Relaxed structures from a DFT study of Zr substituting for Ni at the Σ9 (221)[1-10] symmetric tilt grain boundary in CsCl-type NiAl

They can include metastable forms and reference structures, such as a clean host or a free molecule. Learned potentials proposed many of the starting structures, and made any amorphous part.

A periodic cell (84 Al, 83 Ni and 1 Zr atoms), relaxed in r2SCAN with the first 21 atoms held:
168
Lattice="6.075 6.075 0 -6.075 6.075 0 0 0 27.7289" pbc="T T T"
Al -4.05 4.291 0.31
Al 0 4.291 0.31
Al 4.05 4.291 0.31
Ni 0 2.107 1.282
Ni -4.05 6.519 1.345
Ni 0 6.519 1.345
Ni 4.05 6.519 1.345
Ni -2.025 8.182 1.282
Ni 2.025 8.182 1.282
Ni -2.025 4.365 26.165
Ni 2.025 4.366 26.165
Ni 0 10.44 26.165
Ni -4.05 5.968 26.339
Ni 0 5.968 26.339
Ni 4.05 5.968 26.339
Al -2.025 2.268 27.45
Al 2.025 2.268 27.45
Al 0 8.343 27.45
Al 0 0.327 27.491
Al -2.025 6.402 27.491
Al 2.025 6.402 27.491
Al -2.025 5.566 2.268
Al 2.025 5.566 2.268
Al 0 11.638 2.266
Al -2.026 2.726 2.733
Al 2.025 2.726 2.733
Ni -4.053 4.193 2.727
Ni -0.002 4.195 2.723
Ni 4.049 4.192 2.727
Al -0.001 8.798 2.733
Ni -0.001 1.566 3.633
Ni -2.026 7.644 3.639
Ni 2.025 7.643 3.64
Al -4.05 6.242 3.985
Al -0.001 6.241 3.987
Al 4.049 6.242 3.985
Ni -2.03 4.786 4.513
Ni 2.026 4.787 4.512
Ni -0.001 10.859 4.512
Al -0.001 3.5 5.005
Al -2.025 9.57 5.017
Al 2.022 9.57 5.017
Ni -2.025 2.148 5.399
Ni 2.023 2.148 5.398
Ni -0.002 8.221 5.399
Al -0.001 0.778 5.909
Al -2.029 6.851 5.916
Al 2.026 6.852 5.917
Ni -4.061 5.509 6.386
Ni -0.001 5.506 6.386
Ni 4.057 5.51 6.386
Al -2.037 4.154 6.882
Al 2.033 4.154 6.882
Al -0.002 10.227 6.884
Ni -0.002 2.8 7.344
Ni -2.019 8.871 7.376
Ni 2.013 8.872 7.378
Al -4.05 7.543 7.777
Al -0.003 7.544 7.777
Al 4.044 7.543 7.777
Ni -0.003 0.112 8.287
Ni -2.033 6.181 8.3
Ni 2.028 6.181 8.3
Al -0.003 4.801 8.738
Al -4.068 4.823 8.767
Al 4.061 4.822 8.767
Ni -2.042 3.484 9.262
Ni 2.036 3.483 9.261
Ni -0.003 9.569 9.267
Al -0.003 2.098 9.721
Al -2.02 8.156 9.773
Al 2.013 8.156 9.773
Ni -0.003 6.767 10.066
Ni -4.092 6.859 10.06
Ni 4.085 6.858 10.059
Al -2.174 5.526 10.746
Al 2.166 5.525 10.746
Al -0.004 11.642 10.836
Ni -0.004 4.108 11.063
Ni -1.999 10.14 11.101
Ni 1.993 10.14 11.101
Al -2.028 2.798 11.618
Al 2.02 2.798 11.618
Al -0.004 8.92 11.627
Ni -0.005 1.733 12.3
Ni -4.104 6.227 12.382
Ni 4.095 6.226 12.381
Ni -2.03 7.77 12.377
Ni 2.021 7.77 12.377
Zr -0.004 6.147 12.47
Al -1.976 9.888 13.624
Al 1.966 9.89 13.623
Al -0.005 11.857 13.639
Al -2.305 5.761 13.744
Al 2.297 5.76 13.743
Al -0.004 3.594 13.771
Al -4.056 7.853 14.192
Al 4.046 7.853 14.192
Al -0.002 8.05 14.343
Ni -0.005 5.671 15.093
Ni -2.021 3.975 15.183
Ni 2.012 3.975 15.184
Ni -0.004 10.146 15.237
Ni -4.077 5.643 15.322
Ni 4.069 5.643 15.321
Al -0.003 0.554 16.183
Al -2.005 6.566 16.203
Al 1.998 6.566 16.201
Ni -4.036 7.974 16.632
Ni 4.032 7.974 16.631
Al -0.002 3.365 16.708
Ni -0.003 7.951 16.694
Al -2.018 9.437 16.661
Al 2.012 9.436 16.66
Ni -2.038 4.509 17.573
Ni 2.035 4.511 17.573
Ni -0.001 10.624 17.578
Al -4.055 5.926 17.922
Al -0.003 5.898 17.938
Al 4.05 5.926 17.921
Ni -0.002 1.305 18.433
Ni -2.019 7.367 18.435
Ni 2.013 7.367 18.434
Al -2.034 2.572 18.939
Al 2.029 2.573 18.939
Al -0.003 8.671 18.956
Ni -0.002 3.919 19.345
Ni -2.03 10.012 19.339
Ni 2.026 10.012 19.339
Al -2.026 5.291 19.858
Al 2.021 5.292 19.859
Al -0.002 11.378 19.863
Ni -4.043 6.628 20.315
Ni -0.002 6.631 20.312
Ni 4.04 6.629 20.314
Al -0.002 1.902 20.81
Al -2.025 7.985 20.81
Al 2.02 7.985 20.81
Ni -2.025 3.255 21.295
Ni 2.019 3.255 21.295
Ni -0.003 9.342 21.301
Al -4.05 4.595 21.732
Al -0.003 4.596 21.732
Al 4.045 4.595 21.732
Ni -2.028 5.954 22.256
Ni 2.02 5.954 22.256
Ni -0.004 12.025 22.259
Al -4.052 7.299 22.681
Al -0.003 7.303 22.679
Al 4.046 7.299 22.681
Ni -0.003 2.54 23.189
Ni -2.029 8.618 23.192
Ni 2.024 8.618 23.191
Al -2.026 3.957 23.662
Al 2.022 3.957 23.662
Al -0.002 10.032 23.666
Ni -4.052 5.306 24.042
Ni -0.003 5.311 24.038
Ni 4.046 5.307 24.042
Al -0.002 0.499 24.759
Al -2.027 6.574 24.758
Al 2.023 6.574 24.758
Ni -4.053 8.043 24.975
Ni -0.003 8.041 24.975
Ni 4.047 8.042 24.975
Al -0.001 3.271 25.524
Al -2.026 9.345 25.526
Al 2.024 9.344 25.526

A periodic cell (84 Al, 83 Ni and 1 Zr atoms), relaxed in r2SCAN with the first 21 atoms held:
168
Lattice="6.075 6.075 0 -6.075 6.075 0 0 0 27.7289" pbc="T T T"
Al -4.05 4.291 0.31
Al 0 4.291 0.31
Al 4.05 4.291 0.31
Ni 0 2.107 1.282
Ni -4.05 6.519 1.345
Ni 0 6.519 1.345
Ni 4.05 6.519 1.345
Ni -2.025 8.182 1.282
Ni 2.025 8.182 1.282
Ni -2.025 4.365 26.165
Ni 2.025 4.366 26.165
Ni 0 10.44 26.165
Ni -4.05 5.968 26.339
Ni 0 5.968 26.339
Ni 4.05 5.968 26.339
Al -2.025 2.268 27.45
Al 2.025 2.268 27.45
Al 0 8.343 27.45
Al 0 0.327 27.491
Al -2.025 6.402 27.491
Al 2.025 6.402 27.491
Al -2.024 5.603 2.282
Al 2.025 5.595 2.279
Al -0.001 11.679 2.285
Al 2.026 2.747 2.735
Al -2.024 2.751 2.732
Ni -4.051 4.222 2.723
Ni -0.001 4.214 2.736
Ni 4.049 4.215 2.734
Al -0.001 8.828 2.73
Ni 2.023 7.686 3.648
Ni -0.001 1.613 3.67
Ni -2.02 7.688 3.664
Al -4.049 6.283 4
Al 0.001 6.281 3.998
Al 4.048 6.284 3.998
Ni -2.019 4.843 4.529
Ni 2.025 4.831 4.524
Ni -0.007 10.924 4.534
Al 0.002 3.552 5.038
Al -2.025 9.628 5.034
Al 2.023 9.637 5.003
Ni -2.028 2.204 5.42
Ni 2.026 2.192 5.432
Ni -0.001 8.275 5.415
Al -2.024 6.907 5.95
Al 2.024 6.909 5.925
Al -0.002 0.838 5.956
Ni -4.05 5.567 6.41
Ni 0.005 5.578 6.411
Ni 4.042 5.581 6.413
Al -2.019 4.225 6.906
Al 2.022 4.216 6.9
Al -0.008 10.294 6.908
Ni 2.03 8.956 7.308
Ni 0.003 2.876 7.404
Ni -2.043 8.938 7.38
Al -4.051 7.595 7.832
Al -0.008 7.627 7.823
Al 4.053 7.62 7.828
Ni 2.027 6.258 8.303
Ni -0.005 0.173 8.355
Ni -2.026 6.247 8.361
Al -4.048 4.892 8.803
Al 0.005 4.923 8.794
Al 4.041 4.91 8.789
Ni -1.987 3.606 9.295
Ni 2.014 3.557 9.273
Ni -0.024 9.695 9.316
Al 2.009 8.296 9.642
Al 0.007 2.174 9.765
Al -2.016 8.253 9.775
Ni -4.03 6.907 10.154
Ni 0.042 6.968 10.157
Ni 3.984 6.953 10.168
Al 1.994 5.548 10.736
Al -0.024 11.79 10.816
Al -1.971 5.66 10.866
Ni -3.899 4.063 11.132
Ni 0.054 4.169 11.133
Ni 3.941 4.17 11.106
Al 1.997 2.81 11.639
Al -1.861 2.909 11.633
Zr -0.053 9.149 11.912
Al 2.125 7.644 12.248
Ni -2.14 7.737 12.346
Ni 0.028 1.696 12.354
Ni -4.094 6.08 12.461
Ni 3.993 6.195 12.5
Ni 0.067 6.283 12.486
Al -0.007 3.768 13.634
Al 2.001 5.526 13.648
Al -2.013 5.713 13.634
Al -0.03 11.771 13.632
Al -2.131 9.796 13.73
Al 2.108 9.903 13.713
Al -4.114 7.786 14.183
Al 4.226 7.829 14.239
Al -0.123 7.758 14.327
Ni -0.005 9.973 15.102
Ni -2.018 3.938 15.178
Ni 2.005 3.88 15.22
Ni 4.032 5.602 15.246
Ni -4.056 5.609 15.286
Ni -0.003 5.561 15.27
Al -0.01 0.457 16.172
Al -2.03 6.524 16.188
Al 2.016 6.536 16.162
Ni -4.054 7.898 16.639
Ni 4.039 7.91 16.641
Al 2.023 9.378 16.649
Al -0.011 3.289 16.675
Ni -0.001 7.904 16.673
Al -2.029 9.372 16.668
Ni -0.001 10.523 17.506
Ni -2.026 4.455 17.558
Ni 2.014 4.46 17.557
Al -4.055 5.857 17.907
Al -0.003 5.853 17.917
Al 4.041 5.858 17.897
Ni -0.007 1.229 18.43
Ni -2.027 7.31 18.434
Ni 2.019 7.316 18.421
Al -2.029 2.526 18.933
Al 2.019 2.526 18.928
Al -0.004 8.614 18.942
Ni -0.005 3.88 19.344
Ni -2.031 9.961 19.322
Ni 2.023 9.961 19.33
Al -2.029 5.248 19.848
Al 2.02 5.25 19.845
Al -0.005 11.316 19.828
Ni -4.055 6.586 20.3
Ni -0.005 6.59 20.309
Ni 4.047 6.584 20.297
Al -0.005 1.864 20.803
Al -2.03 7.946 20.803
Al 2.022 7.943 20.8
Ni -2.028 3.222 21.287
Ni 2.017 3.222 21.284
Ni -0.003 9.302 21.289
Al -4.053 4.561 21.724
Al -0.005 4.562 21.729
Al 4.045 4.56 21.722
Ni -2.031 5.923 22.247
Ni 2.021 5.922 22.244
Ni -0.004 11.992 22.24
Al -4.055 7.271 22.674
Al -0.003 7.273 22.677
Al 4.047 7.269 22.673
Ni -0.004 2.514 23.187
Ni -2.03 8.592 23.185
Ni 2.024 8.591 23.184
Al -2.027 3.934 23.656
Al 2.021 3.934 23.655
Al -0.003 10.009 23.657
Ni -4.053 5.283 24.039
Ni -0.003 5.285 24.041
Ni 4.046 5.283 24.038
Al -0.002 0.481 24.75
Al -2.028 6.558 24.752
Al 2.023 6.558 24.751
Ni -4.054 8.029 24.971
Ni -0.003 8.03 24.974
Ni 4.047 8.029 24.971
Al -0.001 3.256 25.525
Al -2.027 9.331 25.524
Al 2.024 9.331 25.524

A periodic cell (84 Al and 84 Ni atoms), relaxed in r2SCAN with the first 21 atoms held:
168
Lattice="6.075 6.075 0 -6.075 6.075 0 0 0 27.7289" pbc="T T T"
Al -4.05 4.291 0.31
Al 0 4.291 0.31
Al 4.05 4.291 0.31
Ni 0 2.107 1.282
Ni -4.05 6.519 1.345
Ni 0 6.519 1.345
Ni 4.05 6.519 1.345
Ni -2.025 8.182 1.282
Ni 2.025 8.182 1.282
Ni -2.025 4.365 26.165
Ni 2.025 4.366 26.165
Ni 0 10.44 26.165
Ni -4.05 5.968 26.339
Ni 0 5.968 26.339
Ni 4.05 5.968 26.339
Al -2.025 2.268 27.45
Al 2.025 2.268 27.45
Al 0 8.343 27.45
Al 0 0.327 27.491
Al -2.025 6.402 27.491
Al 2.025 6.402 27.491
Al -2.021 5.589 2.284
Al 2.028 5.58 2.281
Al 0.001 11.664 2.288
Al -2.021 2.739 2.741
Al 2.031 2.733 2.744
Ni -4.05 4.21 2.728
Ni 0.004 4.203 2.74
Ni 4.055 4.201 2.743
Al 0.002 8.811 2.744
Ni 0.002 1.598 3.667
Ni -2.013 7.659 3.668
Ni 2.028 7.661 3.651
Al -4.047 6.261 4.009
Al 0.011 6.261 4.014
Al 4.057 6.261 4.007
Ni -2.012 4.827 4.535
Ni 2.039 4.803 4.529
Ni -0.002 10.886 4.542
Al 0.013 3.532 5.047
Al -2.013 9.588 5.047
Al 2.033 9.609 5.007
Ni -2.012 2.181 5.419
Ni 2.031 2.161 5.438
Ni 0.015 8.242 5.457
Al 2.046 6.874 5.938
Al 0.008 0.808 5.96
Al -2.015 6.876 5.966
Ni -4.054 5.533 6.417
Ni 4.072 5.528 6.414
Ni 0.024 5.557 6.432
Al -2.002 4.206 6.916
Al 2.041 4.18 6.91
Al 0.009 10.246 6.957
Ni 2.054 8.928 7.31
Ni 0.018 2.855 7.412
Ni -2.016 8.89 7.413
Al -4.042 7.564 7.835
Al 4.08 7.577 7.809
Al 0.018 7.588 7.863
Ni 2.047 6.203 8.323
Ni 0.015 0.121 8.372
Ni -2.006 6.233 8.391
Al 4.071 4.839 8.793
Al -4.04 4.857 8.799
Al 0.018 4.908 8.823
Ni 2.028 3.522 9.295
Ni -1.991 3.576 9.303
Ni 0.01 9.599 9.448
Al 2.082 8.245 9.601
Al 0.006 2.122 9.777
Al -1.997 8.236 9.817
Ni 4.063 6.838 10.106
Ni -4.036 6.865 10.142
Ni 0.06 6.954 10.231
Al 2.019 5.526 10.803
Al -2.012 5.601 10.893
Al 0.005 11.653 10.886
Ni -3.999 4.053 11.106
Ni 0.011 4.103 11.102
Ni 3.997 4.175 11.123
Al -2.007 2.796 11.626
Al 2.029 2.774 11.647
Al 1.613 7.835 12.111
Ni -0.019 1.716 12.32
Ni -1.947 7.821 12.268
Ni 3.868 6.373 12.444
Ni -0.041 9.562 12.374
Ni -0.023 6.118 12.519
Ni -4.074 6.217 12.452
Al -0.037 3.812 13.594
Al 1.981 5.687 13.643
Al -2.081 5.801 13.642
Al -2.137 9.899 13.605
Al 2.034 10.004 13.632
Al -0.092 11.823 13.578
Al -4.126 7.867 14.187
Al -0.224 7.872 14.189
Al 4.129 7.904 14.223
Ni -0.056 10.065 15.117
Ni -2.073 3.999 15.151
Ni 1.984 3.964 15.173
Ni -0.044 5.648 15.203
Ni -4.097 5.68 15.245
Ni 3.988 5.674 15.19
Al -0.053 0.505 16.137
Al 1.975 6.597 16.142
Al -2.067 6.588 16.164
Al -0.047 3.356 16.618
Ni -4.099 7.962 16.622
Ni -0.039 7.969 16.601
Ni 4.007 7.965 16.624
Al -2.068 9.432 16.612
Al 1.986 9.435 16.603
Ni -2.063 4.503 17.534
Ni 1.981 4.503 17.532
Ni -0.035 10.571 17.499
Al -4.092 5.906 17.878
Al -0.038 5.91 17.875
Al 4.007 5.904 17.87
Ni -0.041 1.274 18.403
Ni -2.064 7.357 18.41
Ni 1.987 7.358 18.399
Al -2.06 2.572 18.914
Al 1.986 2.572 18.913
Al -0.035 8.648 18.903
Ni -0.037 3.929 19.31
Ni -2.058 10 19.296
Ni 1.988 10.002 19.305
Al -2.058 5.288 19.826
Al 1.994 5.288 19.823
Al -0.033 11.356 19.811
Ni -4.083 6.623 20.28
Ni -0.029 6.628 20.279
Ni 4.023 6.621 20.276
Al -0.028 1.903 20.782
Al -2.053 7.981 20.783
Al 1.999 7.979 20.78
Ni -2.049 3.259 21.27
Ni 1.997 3.257 21.27
Ni -0.024 9.332 21.264
Al -4.073 4.591 21.707
Al -0.023 4.594 21.709
Al 4.027 4.591 21.704
Ni -2.046 5.949 22.231
Ni 2.006 5.949 22.229
Ni -0.02 12.021 22.225
Al -4.069 7.299 22.658
Al -0.018 7.3 22.657
Al 4.033 7.299 22.656
Ni -0.015 2.539 23.173
Ni -2.04 8.614 23.171
Ni 2.012 8.614 23.17
Al -2.038 3.956 23.646
Al 2.011 3.956 23.646
Al -0.013 10.029 23.644
Ni -4.065 5.31 24.025
Ni -0.014 5.313 24.026
Ni 4.037 5.311 24.023
Al -0.01 0.497 24.746
Al -2.036 6.573 24.747
Al 2.016 6.572 24.747
Ni -4.06 8.04 24.963
Ni -0.009 8.04 24.963
Ni 4.041 8.039 24.962
Al -0.004 3.275 25.511
Al -2.03 9.35 25.51
Al 2.021 9.348 25.51

A slab (84 Al, 83 Ni and 1 Zr atoms), relaxed in r2SCAN with the first 21 atoms held:
168
Lattice="6.075 6.075 0 -6.075 6.075 0 0 0 39.63" pbc="T T F"
Ni -2.024 4.349 16.581
Ni 2.026 4.349 16.581
Ni 0.001 10.424 16.581
Ni -4.049 5.957 16.733
Ni 0.001 5.957 16.733
Ni 4.051 5.957 16.733
Al -2.024 2.251 17.849
Al 2.026 2.251 17.849
Al 0.001 8.326 17.849
Al 0.001 0.313 17.891
Al -2.024 6.388 17.891
Al 2.026 6.388 17.891
Al -4.049 4.27 18.435
Al 0.001 4.27 18.435
Al 4.051 4.27 18.435
Ni 0.001 2.087 19.417
Ni -2.024 8.162 19.417
Ni 2.026 8.162 19.417
Ni -4.049 6.499 19.472
Ni 0.001 6.499 19.472
Ni 4.051 6.499 19.472
Al 0.003 0.61 6.496
Al -2.022 6.685 6.496
Al 2.028 6.685 6.496
Ni -4.046 8.02 7.014
Ni 0.004 8.02 7.013
Ni 4.054 8.02 7.014
Al 0.003 3.303 7.236
Al -2.022 9.378 7.236
Al 2.028 9.378 7.236
Ni -2.022 4.577 7.86
Ni 2.028 4.577 7.86
Ni 0.003 10.652 7.86
Al -4.048 5.935 8.208
Al 0.002 5.935 8.208
Al 4.052 5.935 8.208
Ni 0.002 1.224 8.837
Ni -2.023 7.299 8.837
Ni 2.027 7.299 8.837
Al -2.024 2.574 9.283
Al 2.026 2.574 9.283
Al 0.001 8.649 9.283
Ni 0.002 3.94 9.694
Ni -2.023 10.014 9.694
Ni 2.027 10.014 9.694
Al -2.024 5.277 10.21
Al 2.026 5.277 10.21
Al 0.001 11.351 10.21
Ni -4.048 6.618 10.672
Ni 0.002 6.618 10.672
Ni 4.052 6.618 10.672
Al 0.001 1.906 11.177
Al -2.024 7.981 11.177
Al 2.026 7.981 11.177
Ni -2.024 3.257 11.645
Ni 2.026 3.257 11.645
Ni 0.001 9.332 11.645
Al -4.049 4.59 12.102
Al 0.001 4.59 12.102
Al 4.051 4.59 12.102
Ni -2.025 5.953 12.623
Ni 2.025 5.953 12.623
Ni 0 12.028 12.623
Al -4.05 7.306 13.047
Al 0 7.306 13.047
Al 4.051 7.306 13.047
Ni 0 2.539 13.568
Ni -2.025 8.614 13.568
Ni 2.025 8.614 13.568
Al -2.025 3.952 14.038
Al 2.025 3.953 14.038
Al 0 10.027 14.038
Ni -4.051 5.316 14.409
Ni -0.001 5.316 14.409
Ni 4.049 5.316 14.409
Al 0 0.491 15.147
Al -2.025 6.566 15.147
Al 2.025 6.566 15.147
Ni -4.051 8.033 15.359
Ni -0.001 8.033 15.359
Ni 4.049 8.033 15.359
Al 0.001 3.279 15.898
Al -2.024 9.354 15.898
Al 2.026 9.354 15.898
Al -2.024 5.573 20.413
Al 2.026 5.572 20.414
Al 0 11.648 20.413
Al -2.025 2.722 20.873
Al 2.025 2.722 20.874
Ni -4.051 4.19 20.867
Ni -0.001 4.19 20.869
Ni 4.05 4.19 20.869
Al 0.001 8.797 20.873
Ni -0.001 1.58 21.799
Ni -2.024 7.655 21.799
Ni 2.025 7.653 21.797
Al -4.049 6.252 22.134
Al 0.001 6.25 22.137
Al 4.051 6.25 22.137
Ni -2.025 4.802 22.663
Ni 2.025 4.802 22.666
Ni 0.001 10.878 22.663
Al 0.001 3.514 23.171
Al -2.025 9.59 23.171
Al 2.025 9.589 23.167
Ni -2.025 2.156 23.575
Ni 2.025 2.155 23.577
Ni -0.001 8.231 23.575
Al 0 0.795 24.093
Al -2.025 6.87 24.093
Al 2.025 6.868 24.091
Ni -4.05 5.537 24.533
Ni -0.002 5.536 24.541
Ni 4.052 5.537 24.541
Al -2.025 4.181 25.045
Al 2.025 4.18 25.048
Al -0.001 10.256 25.044
Ni -0.001 2.826 25.529
Ni -2.026 8.901 25.529
Ni 2.025 8.899 25.52
Al -4.051 7.562 25.987
Al 0 7.566 25.982
Al 4.049 7.566 25.982
Ni -0.006 0.132 26.501
Ni -2.02 6.206 26.502
Ni 2.025 6.206 26.5
Al -4.051 4.861 26.903
Al 0.003 4.863 26.92
Al 4.046 4.863 26.92
Ni -2.021 3.558 27.433
Ni 2.025 3.555 27.435
Ni -0.006 9.633 27.433
Al 0.002 2.126 27.902
Al -2.03 8.201 27.902
Al 2.024 8.204 27.888
Ni -4.051 6.81 28.315
Ni 0.003 6.837 28.313
Ni 4.045 6.837 28.314
Al -2.024 5.594 29.083
Al 2.024 5.579 29.091
Al -0.002 11.669 29.083
Ni -4.05 4.137 29.198
Ni 0.001 4.135 29.224
Ni 4.05 4.136 29.225
Al 2.025 2.778 29.749
Al -2.028 2.811 29.751
Al 0.002 8.886 29.751
Ni -0.017 1.734 30.398
Ni -2.009 7.81 30.399
Ni 2.024 7.794 30.367
Ni 0.011 6.208 30.635
Ni 4.04 6.208 30.636
Ni -4.049 6.188 30.669
Al 2.026 9.874 31.618
Al 0.081 3.817 31.658
Al -2.104 9.892 31.659
Al -2.026 6.01 31.942
Al 0.003 12.086 31.943
Al 2.026 6.026 32.01
Al 0.009 7.912 32.338
Al 4.042 7.912 32.34
Al -4.052 7.886 32.352
Ni -1.997 4.058 33.138
Ni -0.025 10.131 33.137
Ni 2.026 4.019 33.151
Ni -0.036 5.587 33.151
Ni 4.088 5.587 33.151
Zr -4.05 5.314 33.874

A slab (84 Al, 83 Ni and 1 Zr atoms), relaxed in r2SCAN with the first 21 atoms held:
168
Lattice="6.075 6.075 0 -6.075 6.075 0 0 0 39.63" pbc="T T F"
Ni -2.024 4.349 16.581
Ni 2.026 4.349 16.581
Ni 0.001 10.424 16.581
Ni -4.049 5.957 16.733
Ni 0.001 5.957 16.733
Ni 4.051 5.957 16.733
Al -2.024 2.251 17.849
Al 2.026 2.251 17.849
Al 0.001 8.326 17.849
Al 0.001 0.313 17.891
Al -2.024 6.388 17.891
Al 2.026 6.388 17.891
Al -4.049 4.27 18.435
Al 0.001 4.27 18.435
Al 4.051 4.27 18.435
Ni 0.001 2.087 19.417
Ni -2.024 8.162 19.417
Ni 2.026 8.162 19.417
Ni -4.049 6.499 19.472
Ni 0.001 6.499 19.472
Ni 4.051 6.499 19.472
Al 0.003 0.609 6.496
Al -2.022 6.684 6.496
Al 2.028 6.684 6.497
Ni -4.047 8.02 7.014
Ni 0.003 8.02 7.014
Ni 4.053 8.02 7.014
Al 0.002 3.303 7.236
Al -2.023 9.378 7.236
Al 2.027 9.378 7.236
Ni -2.022 4.577 7.86
Ni 2.028 4.577 7.86
Ni 0.003 10.651 7.86
Al -4.048 5.935 8.208
Al 0.002 5.935 8.208
Al 4.052 5.935 8.209
Ni 0.002 1.224 8.837
Ni -2.023 7.299 8.837
Ni 2.027 7.299 8.837
Al -2.024 2.574 9.283
Al 2.026 2.574 9.283
Al 0.001 8.649 9.283
Ni 0.002 3.939 9.694
Ni -2.023 10.014 9.694
Ni 2.027 10.014 9.694
Al -2.024 5.276 10.211
Al 2.026 5.277 10.211
Al 0.001 11.351 10.211
Ni -4.049 6.618 10.672
Ni 0.001 6.618 10.672
Ni 4.051 6.618 10.672
Al 0.001 1.906 11.177
Al -2.024 7.981 11.177
Al 2.026 7.981 11.177
Ni -2.024 3.257 11.645
Ni 2.026 3.257 11.645
Ni 0.001 9.332 11.645
Al -4.049 4.59 12.102
Al 0.001 4.59 12.102
Al 4.051 4.59 12.103
Ni -2.025 5.953 12.624
Ni 2.025 5.953 12.624
Ni 0 12.028 12.624
Al -4.05 7.306 13.047
Al 0.001 7.306 13.047
Al 4.051 7.306 13.047
Ni 0 2.539 13.568
Ni -2.025 8.614 13.568
Ni 2.025 8.614 13.568
Al -2.025 3.952 14.038
Al 2.026 3.952 14.038
Al 0 10.027 14.038
Ni -4.051 5.315 14.409
Ni -0.001 5.315 14.409
Ni 4.049 5.315 14.409
Al 0 0.491 15.147
Al -2.025 6.566 15.147
Al 2.025 6.566 15.147
Ni -4.051 8.033 15.359
Ni -0.001 8.033 15.359
Ni 4.05 8.033 15.359
Al 0.001 3.279 15.898
Al -2.024 9.354 15.897
Al 2.026 9.354 15.897
Al -2.021 5.577 20.416
Al 2.024 5.574 20.417
Al -0.001 11.653 20.409
Al -2.03 2.722 20.869
Al 2.026 2.724 20.868
Ni -4.05 4.194 20.861
Ni -0.004 4.19 20.872
Ni 4.052 4.19 20.868
Al 0.003 8.796 20.869
Ni -0.007 1.588 21.796
Ni 2.021 7.649 21.804
Ni -2.017 7.661 21.799
Al -4.048 6.259 22.126
Al 4.047 6.25 22.142
Al 0 6.246 22.152
Ni -2.029 4.81 22.67
Ni 2.026 4.803 22.673
Ni 0.002 10.884 22.653
Al -0.005 3.52 23.173
Al -2.021 9.596 23.17
Al 2.024 9.592 23.154
Ni -2.038 2.16 23.582
Ni 2.03 2.169 23.559
Ni 0.003 8.237 23.579
Al -0.003 0.802 24.065
Al -2.019 6.873 24.083
Al 2.019 6.854 24.096
Ni -4.05 5.533 24.52
Ni -0.007 5.514 24.583
Ni 4.051 5.528 24.564
Al 0.001 10.266 25.03
Al -2.031 4.177 25.058
Al 2.027 4.176 25.06
Ni -0.012 2.822 25.525
Ni -2.005 8.911 25.526
Ni 2.017 8.897 25.492
Al -4.042 7.572 25.945
Al 0.004 7.549 25.981
Al 4.034 7.556 25.98
Ni -0.005 0.169 26.433
Ni -2.017 6.215 26.476
Ni 2.022 6.184 26.516
Al -4.048 4.861 26.919
Al -0.005 4.838 26.983
Al 4.045 4.861 26.995
Ni -2.041 3.503 27.447
Ni 2.031 3.519 27.435
Ni 0.004 9.611 27.372
Al -0.017 2.168 27.913
Al -2.006 8.246 27.91
Al 2.007 8.235 27.864
Ni -4.033 6.913 28.258
Ni 4.027 6.927 28.346
Ni 0.03 6.83 28.374
Al 0.009 11.671 28.758
Al -2.077 5.532 28.861
Al 2.098 5.507 29.006
Ni -4.07 4.126 29.318
Ni -0.025 4.162 29.4
Ni 4.079 4.12 29.51
Al -0.028 8.913 29.724
Al 1.977 2.766 29.773
Al -2.027 2.756 29.92
Ni 1.966 7.717 30.226
Ni -0.041 1.484 30.336
Ni -2.081 7.531 30.279
Ni -4.108 6.218 30.578
Ni 3.873 6.285 30.725
Zr 0.037 6.271 30.982
Ni -2.195 4.847 31.162
Al -0.145 11.263 31.246
Ni 2.109 4.448 31.528
Al 1.929 9.587 31.831
Al -0.234 3.541 31.873
Al -1.803 9.229 31.938
Al 1.844 1.985 32.317
Al 2.422 6.782 32.564
Al -0.588 1.052 32.912
Ni -4.416 5.776 32.898
Al -2.136 6.476 32.887
Ni 4.114 5.275 32.953
Ni 0.303 5.638 33.234
Ni 0.059 10.201 33.297
Al 0.171 7.968 33.554
